Relaxed structures from a DFT study of these cases:
- Hf(NO3)4 adsorbed on a full inhibitor layer of bis(dimethylamino)dimethylsilane (bound by SiMe2(NMe2)2 → SiC6H17N2* + ½ H2; 1.9 per nm²) on bare Ru(0001)
- the reaction Hf(NO3)4 → HfN4O12* (with its ring open) at a full inhibitor layer of bis(dimethylamino)dimethylsilane (bound by SiMe2(NMe2)2 → SiC6H17N2* + ½ H2; 1.9 per nm²) on bare Ru(0001)
- the reaction Hf(NO3)4 → HfN4O12* (with its ring open) at a full inhibitor layer of bis(dimethylamino)dimethylsilane (bound by SiMe2(NMe2)2 → SiC6H17N2* + ½ H2; 1.9 per nm²), less one molecule per cell, on bare Ru(0001)

They can include metastable forms and reference structures, such as a clean host or a free molecule. Learned potentials proposed many of the starting structures, and made any amorphous part.

A slab (C12H34HfN8O12Ru100Si2), relaxed in r2SCAN+rVV10 with the first 50 atoms held:
169
Lattice="13.485 0 0 -6.7425 11.6784 0 0 0 25" pbc="T T F"
Ru 0 1.557 6
Ru 2.697 1.557 6
Ru 5.394 1.557 6
Ru 8.091 1.557 6
Ru 10.788 1.557 6
Ru -1.349 3.893 6
Ru 1.348 3.893 6
Ru 4.045 3.893 6
Ru 6.742 3.893 6
Ru 9.439 3.893 6
Ru -2.697 6.229 6
Ru 0 6.229 6
Ru 2.697 6.229 6
Ru 5.394 6.229 6
Ru 8.091 6.229 6
Ru -4.046 8.564 6
Ru -1.349 8.564 6
Ru 1.348 8.564 6
Ru 4.045 8.564 6
Ru 6.742 8.564 6
Ru -5.394 10.9 6
Ru -2.697 10.9 6
Ru 0 10.9 6
Ru 2.697 10.9 6
Ru 5.394 10.9 6
Ru 1.348 0.779 8.126
Ru 4.045 0.779 8.126
Ru 6.742 0.779 8.126
Ru 9.439 0.779 8.126
Ru 12.136 0.779 8.126
Ru 0 3.114 8.126
Ru 2.697 3.114 8.126
Ru 5.394 3.114 8.126
Ru 8.091 3.114 8.126
Ru 10.788 3.114 8.126
Ru -1.349 5.45 8.126
Ru 1.348 5.45 8.126
Ru 4.045 5.45 8.126
Ru 6.742 5.45 8.126
Ru 9.439 5.45 8.126
Ru -2.697 7.786 8.126
Ru 0 7.786 8.126
Ru 2.697 7.786 8.126
Ru 5.394 7.786 8.126
Ru 8.091 7.786 8.126
Ru -4.046 10.121 8.126
Ru -1.349 10.121 8.126
Ru 1.348 10.121 8.126
Ru 4.045 10.121 8.126
Ru 6.742 10.121 8.126
Ru 5.393 1.549 10.243
Ru 8.089 1.555 10.241
Ru 2.705 6.228 10.25
Ru 5.402 6.22 10.244
Ru -4.041 8.567 10.247
Ru -1.358 8.584 10.247
Ru 1.345 8.572 10.25
Ru 6.749 8.572 10.246
Ru -5.399 10.911 10.247
Ru -2.694 10.892 10.246
Ru -0.019 10.882 10.248
Ru 2.711 10.891 10.245
Ru -0.007 1.567 10.274
Ru 2.691 1.558 10.252
Ru 10.803 1.566 10.25
Ru -1.335 3.881 10.259
Ru 1.346 3.888 10.251
Ru 4.059 3.895 10.253
Ru 6.737 3.905 10.264
Ru 9.449 3.896 10.258
Ru -2.692 6.23 10.264
Ru -0.006 6.229 10.26
Ru 8.09 6.226 10.259
Ru 4.047 8.571 10.25
Ru 5.4 10.901 10.25
Ru 6.743 0.777 12.246
Ru 1.38 0.754 12.287
Ru 4.023 0.806 12.286
Ru 9.432 0.783 12.257
Ru 2.711 3.074 12.272
Ru 8.102 3.118 12.27
Ru 10.753 3.14 12.346
Ru 4.004 5.435 12.31
Ru -1.352 5.486 12.29
Ru 1.337 5.494 12.274
Ru 9.447 5.486 12.289
Ru 0.037 7.732 12.286
Ru -2.714 7.788 12.346
Ru 2.67 7.793 12.282
Ru 5.391 7.806 12.293
Ru 8.1 7.795 12.273
Ru -4.052 10.117 12.331
Ru 1.368 10.123 12.32
Ru 4.051 10.085 12.275
Ru 6.781 10.118 12.283
Ru 12.124 0.741 12.374
Ru 0.03 3.117 12.399
Ru 5.411 3.072 12.365
Ru 6.747 5.482 12.374
Ru -1.285 10.114 12.626
O -2.849 9.335 13.901
H 5.022 7.309 14.241
N -0.36 10.253 14.32
C 3.657 5.208 14.418
O 0.923 10.369 14.376
H 9.749 0.619 14.522
H 7.73 3.177 14.452
C 10.516 3.237 14.477
N 11.896 0.611 14.619
N 5.632 3.003 14.609
H 2.907 4.435 14.608
N 6.518 5.806 14.617
H 6.716 7.915 14.571
H 3.763 10.682 14.601
H 7.128 1.517 14.726
N -0.027 3.127 14.698
H 4.903 1.041 14.806
H 1.479 1.621 14.795
H 9.599 2.763 14.837
H -0.973 5.04 14.809
H 0.793 5.075 14.836
C 5.963 7.166 14.822
H 10.505 4.266 14.854
H 3.269 6.123 14.881
H 8.486 6.483 14.923
H 5.993 10.375 14.856
H 0.423 0.002 15.003
C 10.574 0.04 14.966
H 3.678 2.29 15.039
C 6.985 2.573 14.988
C 4.713 2.032 15.238
Si 11.924 2.327 15.184
C -0.085 4.528 15.191
Si 5.234 4.672 15.155
C 6.149 11.388 15.247
H 8.254 4.792 15.341
C 1.139 2.493 15.355
H 1.955 3.21 15.389
C 7.791 5.772 15.375
O -0.907 10.157 15.515
O -5.034 9.038 15.563
O -2.855 7.203 15.883
H 5.673 7.342 15.866
Hf -2.819 9.426 15.901
H 10.419 0.014 16.053
H 7.168 2.686 16.066
O -3.83 11.374 16.104
H 4.886 1.99 16.319
H -0.098 4.564 16.287
H 6.021 11.356 16.336
H 0.925 2.203 16.389
H 7.627 6.052 16.423
N 8.162 8.951 16.814
N -2.086 7.078 16.918
C 5.25 4.655 17.029
C 11.857 2.279 17.06
N 3.477 0.037 17.231
O 7.037 8.842 17.224
O -1.631 8.197 17.337
H 10.883 1.891 17.371
H 4.39 4.096 17.405
H 5.16 5.672 17.42
O -1.828 6.019 17.413
H -1.565 3.295 17.457
H 6.148 4.217 17.471
H -0.865 1.677 17.554
O -4.301 9.006 17.579
O -2.368 10.905 17.606
O 3.161 1.031 17.823
